Relaxed point defects in Fe4AlSi3 (P4/mmm)

Each is one defect in a periodic cell, named by the atoms that it adds and removes. Nearby atoms may have rearranged, and its site needn't be the most stable one. Unless it was free, the lattice is the bulk crystal's, which may come from another functional.

One interstitial C atom (Al8CFe32Si24), relaxed in r2SCAN with the lattice free:
65
Lattice="7.7758 0 5.5707 7.7757 0 -5.5708 0 7.7758 -5.5707" pbc="T T T"
Fe 7.783 5.835 -9.709
Si 5.838 5.836 -8.36
Si 9.726 5.847 -8.359
Si 7.768 7.766 -8.4
Si 7.769 3.905 -8.341
Si 3.908 7.767 -8.341
Fe 7.784 5.849 -7.012
Fe 9.726 7.755 -7.009
Al 7.769 3.905 -5.59
Si 5.838 5.836 -5.575
Si 9.726 5.853 -5.577
Al 3.908 7.767 -5.59
Al 3.901 3.899 -5.544
Al 7.776 7.774 -5.544
Al 11.677 7.774 -5.544
Fe 7.756 1.948 -4.178
Fe 9.726 3.919 -4.178
Fe 1.951 7.753 -4.178
Fe 5.837 0.005 -4.138
Fe 3.911 1.948 -4.098
Fe 1.951 3.908 -4.098
Fe 5.837 3.891 -4.138
Fe 13.616 3.891 -4.138
Fe 3.894 5.835 -4.138
Fe 7.783 5.837 -4.138
Fe 11.669 5.837 -4.138
Fe 9.726 7.764 -4.098
Si 9.726 1.948 -3.154
Si 5.85 1.948 -2.789
Si 13.603 1.948 -2.789
Si 3.908 3.905 -2.77
Si 7.768 3.906 -2.829
Si 11.684 3.906 -2.829
Si 5.838 5.836 -2.789
Si 9.726 5.825 -2.789
Si 3.909 7.766 -2.829
Si 7.769 7.767 -2.77
Si 1.951 1.948 -2.715
Fe 5.851 0.005 -1.441
Fe 3.906 1.948 -1.434
Fe 7.757 1.948 -1.438
C 9.726 1.948 -1.401
Fe 11.696 1.948 -1.438
Fe 1.951 3.904 -1.434
Fe 5.851 3.891 -1.441
Fe 9.726 3.918 -1.438
Fe 13.601 3.891 -1.441
Fe 3.893 5.849 -1.441
Fe 7.784 5.823 -1.441
Fe 11.669 5.823 -1.441
Fe 9.726 7.768 -1.434
Si 1.951 1.948 -0.079
Si 5.855 1.948 -0.006
Si 13.598 1.948 -0.006
Al 3.908 3.905 -0.019
Al 7.776 3.899 0.027
Si 5.838 5.836 -0.005
Si 9.726 5.819 -0.006
Al 7.769 7.767 -0.019
Si 9.726 1.948 0.36
Fe 5.84 0.005 1.432
Fe 3.921 1.948 1.392
Fe 7.766 1.948 1.473
Fe 5.826 0.005 4.13
Fe 7.771 1.948 4.137

One interstitial N atom (Al8Fe32NSi24), relaxed in r2SCAN with the lattice free:
65
Lattice="7.8136 -0.044 5.5071 7.8136 -0.044 -5.507 -0.044 7.8136 -5.5071" pbc="T T T"
Fe 7.791 5.818 -9.608
Fe 5.817 7.774 -9.602
Si 7.776 7.767 -8.274
Fe 7.784 5.819 -6.941
Fe 5.845 7.762 -6.942
Fe 9.727 7.756 -6.949
Si 9.459 2.185 -5.51
Al 7.722 3.922 -5.51
Al 11.684 3.867 -5.51
Si 5.863 5.781 -5.51
Si 9.73 5.825 -5.51
Al 4.066 7.578 -5.51
Al 11.673 7.741 -5.51
Al 7.789 7.761 -5.51
Fe 3.888 1.917 -4.07
Fe 7.769 1.918 -4.084
Fe 13.639 3.808 -4.101
Fe 1.929 3.887 -4.09
Fe 5.825 3.86 -4.079
Fe 9.726 3.875 -4.084
Fe 3.882 5.799 -4.078
Fe 7.784 5.819 -4.079
Fe 11.684 5.782 -4.095
Fe 1.929 7.789 -4.107
Fe 5.845 7.762 -4.078
Fe 9.727 7.756 -4.07
Si 11.691 3.824 -2.767
Si 1.926 5.848 -2.766
Si 13.647 5.766 -2.773
Si 11.713 7.7 -2.783
Si 5.84 1.905 -2.747
Si 9.724 1.92 -2.735
Si 3.877 3.868 -2.746
Si 7.775 3.869 -2.74
Si 5.834 5.81 -2.74
Si 9.739 5.804 -2.747
Si 3.9 7.744 -2.729
Si 7.776 7.767 -2.746
Fe 3.899 1.901 -1.406
Fe 7.801 1.901 -1.423
Fe 11.701 1.873 -1.442
Fe 9.743 3.843 -1.423
Fe 13.638 3.816 -1.434
Fe 1.913 3.919 -1.429
Fe 5.826 3.852 -1.412
Fe 3.87 5.826 -1.418
Fe 7.791 5.818 -1.412
Fe 11.696 5.755 -1.435
Fe 9.743 7.745 -1.406
Fe 5.817 7.774 -1.418
Al 15.591 -0.084 -0.003
N 2.84 1.034 -0.003
Si 5.912 1.894 -0.003
Si 9.755 1.889 -0.003
Si 13.632 1.87 -0.003
Al 11.697 3.811 -0.003
Al 7.789 3.855 -0.003
Si 9.75 5.732 -0.003
Si 5.826 5.818 -0.003
Fe 3.899 1.901 1.4
Fe 7.801 1.901 1.417
Si 5.84 1.905 2.741
Si 9.724 1.92 2.73
Si 7.775 3.869 2.734
Fe 7.769 1.918 4.078

One interstitial O atom (Al8Fe32OSi24, net moment 0.5 μB), relaxed in r2SCAN with the lattice free:
65
Lattice="7.8075 0.0272 5.5258 7.8075 0.0272 -5.5258 0.0272 7.8075 -5.5258" pbc="T T T"
Fe 7.832 5.867 -9.604
Fe 9.786 7.825 -9.575
Si 7.823 3.932 -8.282
Si 5.876 5.873 -8.268
Si 9.783 5.893 -8.275
Si 7.802 7.8 -8.233
Fe 7.832 5.878 -6.935
O 8.867 1.084 -5.515
Si 10.064 2.281 -5.515
Al 3.924 3.922 -5.515
Al 7.825 3.962 -5.515
Al 11.793 4.01 -5.515
Si 5.876 5.874 -5.515
Si 9.784 5.913 -5.515
Si 13.652 5.87 -5.515
Al 15.444 7.661 -5.515
Fe 5.842 0.023 -4.078
Fe 3.919 1.97 -4.091
Fe 11.735 1.998 -4.085
Fe 1.972 3.916 -4.091
Fe 5.877 3.92 -4.095
Fe 9.78 3.953 -4.085
Fe 13.687 3.951 -4.084
Fe 3.923 5.875 -4.095
Fe 7.832 5.878 -4.096
Fe 11.734 5.904 -4.084
Fe 7.8 1.976 -4.049
Si 3.907 0.014 -2.756
Si 1.99 1.988 -2.796
Si 13.676 2.001 -2.756
Si 3.932 3.929 -2.764
Si 5.876 5.873 -2.763
Si 9.783 5.893 -2.756
Si 7.802 7.8 -2.797
Si 11.715 0.041 -2.749
Si 5.868 1.974 -2.749
Si 9.797 2.015 -2.709
Si 7.823 3.932 -2.749
Si 11.739 3.957 -2.741
Fe 9.786 7.825 -1.456
Fe 5.853 0.022 -1.409
Fe 9.763 0.036 -1.414
Fe 3.928 1.971 -1.419
Fe 7.819 1.98 -1.414
Fe 11.726 1.997 -1.414
Fe 1.973 3.926 -1.419
Fe 5.88 3.924 -1.421
Fe 9.779 3.944 -1.414
Fe 13.685 3.948 -1.41
Fe 3.927 5.877 -1.421
Fe 7.832 5.867 -1.426
Fe 11.73 5.902 -1.41
Al 3.937 0.015 0.011
Al 7.811 0.029 0.011
Al 11.704 0.043 0.011
Si 5.888 1.975 0.011
Si 9.767 1.985 0.011
Si 13.617 1.994 0.011
Al 7.825 3.922 0.011
Si 9.776 5.834 0.011
Fe 5.853 0.022 1.43
Fe 9.763 0.036 1.435
Fe 7.819 1.98 1.435
Fe 5.842 0.023 4.099
Fe 7.8 1.976 4.07

One interstitial Be atom (Al8BeFe32Si24), relaxed in r2SCAN with the lattice free:
65
Lattice="7.7796 0 5.5915 7.7796 0 -5.5916 0 7.7796 -5.5915" pbc="T T T"
Fe 7.765 5.811 -9.755
Fe 5.813 7.762 -9.755
Si 9.71 5.832 -8.391
Si 7.753 7.75 -8.429
Fe 9.71 7.739 -7.084
Fe 7.762 5.831 -7.044
Fe 5.834 7.76 -7.044
Al 7.747 3.891 -5.617
Si 5.82 5.818 -5.6
Si 9.71 5.836 -5.612
Al 3.893 7.744 -5.617
Al 7.778 7.776 -5.595
Al 11.642 7.776 -5.595
Fe 7.72 1.928 -4.216
Fe 5.813 3.873 -4.163
Fe 9.71 3.918 -4.216
Fe 13.606 3.873 -4.163
Fe 3.875 5.811 -4.163
Fe 7.765 5.824 -4.163
Fe 11.655 5.824 -4.163
Fe 1.93 7.718 -4.216
Fe 5.827 7.762 -4.163
Fe 3.917 1.928 -4.093
Fe 1.93 3.915 -4.093
Fe 9.71 7.72 -4.093
Si 9.71 1.928 -3.244
Si 5.835 1.928 -2.799
Si 13.585 1.928 -2.799
Si 3.898 3.895 -2.776
Si 7.753 3.885 -2.838
Si 11.667 3.885 -2.838
Si 15.522 3.895 -2.776
Si 5.82 5.818 -2.812
Si 9.71 5.803 -2.799
Si 13.6 5.818 -2.812
Si 7.742 7.74 -2.776
Si 11.677 7.74 -2.776
Si 3.887 7.75 -2.838
Si 1.93 1.928 -2.664
Fe 7.742 1.928 -1.493
Fe 11.678 1.928 -1.493
Fe 5.834 3.875 -1.452
Fe 9.71 3.896 -1.493
Fe 13.586 3.875 -1.452
Fe 3.878 5.831 -1.452
Fe 7.762 5.804 -1.452
Fe 11.658 5.804 -1.452
Fe 5.806 7.76 -1.452
Fe 3.893 1.928 -1.44
Fe 1.93 3.89 -1.44
Fe 9.71 7.745 -1.44
Be 9.71 1.928 -1.338
Si 1.93 1.928 -0.09
Si 5.838 1.928 -0.021
Si 13.582 1.928 -0.021
Al 3.893 3.891 -0.026
Al 7.778 3.86 -0.003
Al 11.642 3.86 -0.003
Si 5.82 5.818 -0.008
Si 9.71 5.8 -0.021
Al 7.747 7.744 -0.026
Si 9.71 1.928 0.565
Fe 3.92 1.928 1.375
Fe 7.723 1.928 1.498
Fe 7.747 1.928 4.152

One interstitial Zn atom (Al8Fe32Si24Zn), relaxed in r2SCAN with the lattice free:
65
Lattice="7.726 0 5.5888 7.726 0 -5.5888 0 7.9765 -5.5888" pbc="T T T"
Fe 7.715 5.997 -9.754
Si 3.91 7.967 -8.351
Si 7.71 7.967 -8.439
Fe 9.673 7.734 -7.32
Fe 7.718 5.929 -7.043
Al 7.728 3.956 -5.601
Al 3.964 4.092 -5.601
Si 9.673 5.889 -5.601
Si 5.813 5.962 -5.601
Si 1.947 6.094 -5.601
Al 7.645 7.837 -5.601
Al 11.7 7.837 -5.601
Fe 7.715 1.986 -4.157
Fe 9.673 3.946 -4.183
Fe 7.718 5.929 -4.158
Fe 11.627 5.929 -4.158
Fe 3.905 5.997 -4.165
Fe 5.795 0.009 -4.148
Fe 5.799 3.955 -4.147
Fe 13.547 3.955 -4.147
Fe 1.947 4.153 -4.023
Fe 9.673 7.734 -3.882
Si 9.673 1.97 -2.883
Si 3.91 7.967 -2.851
Si 5.81 1.984 -2.806
Si 3.9 3.973 -2.781
Si 7.719 3.973 -2.832
Si 11.626 3.973 -2.832
Si 15.445 3.973 -2.781
Si 1.947 5.932 -2.826
Si 9.673 5.932 -2.786
Si 5.81 5.968 -2.806
Si 13.536 5.968 -2.806
Si 7.71 7.967 -2.762
Si 1.947 1.97 -2.73
Fe 9.673 4.153 -1.59
Fe 5.824 0.009 -1.464
Fe 3.905 1.986 -1.456
Fe 5.821 3.955 -1.466
Fe 13.525 3.955 -1.466
Fe 3.901 5.929 -1.454
Fe 1.947 0.019 -1.393
Fe 7.842 2.001 -1.427
Fe 11.503 2.001 -1.427
Fe 1.947 3.946 -1.429
Fe 7.715 5.997 -1.448
Fe 11.631 5.997 -1.448
Al 3.899 0.007 -0.012
Zn 9.673 0.913 -0.012
Si 1.947 1.973 -0.012
Si 5.843 1.985 -0.012
Si 13.503 1.985 -0.012
Si 9.673 2.875 -0.012
Al 3.891 3.956 -0.012
Al 7.655 4.092 -0.012
Si 5.806 5.962 -0.012
Fe 1.947 0.019 1.369
Fe 5.824 0.009 1.441
Fe 3.905 1.986 1.432
Fe 7.842 2.001 1.403
Fe 11.503 2.001 1.403
Si 5.81 1.984 2.782
Fe 5.795 0.009 4.124
Fe 7.715 1.986 4.133
Al 7.721 0.007 5.577
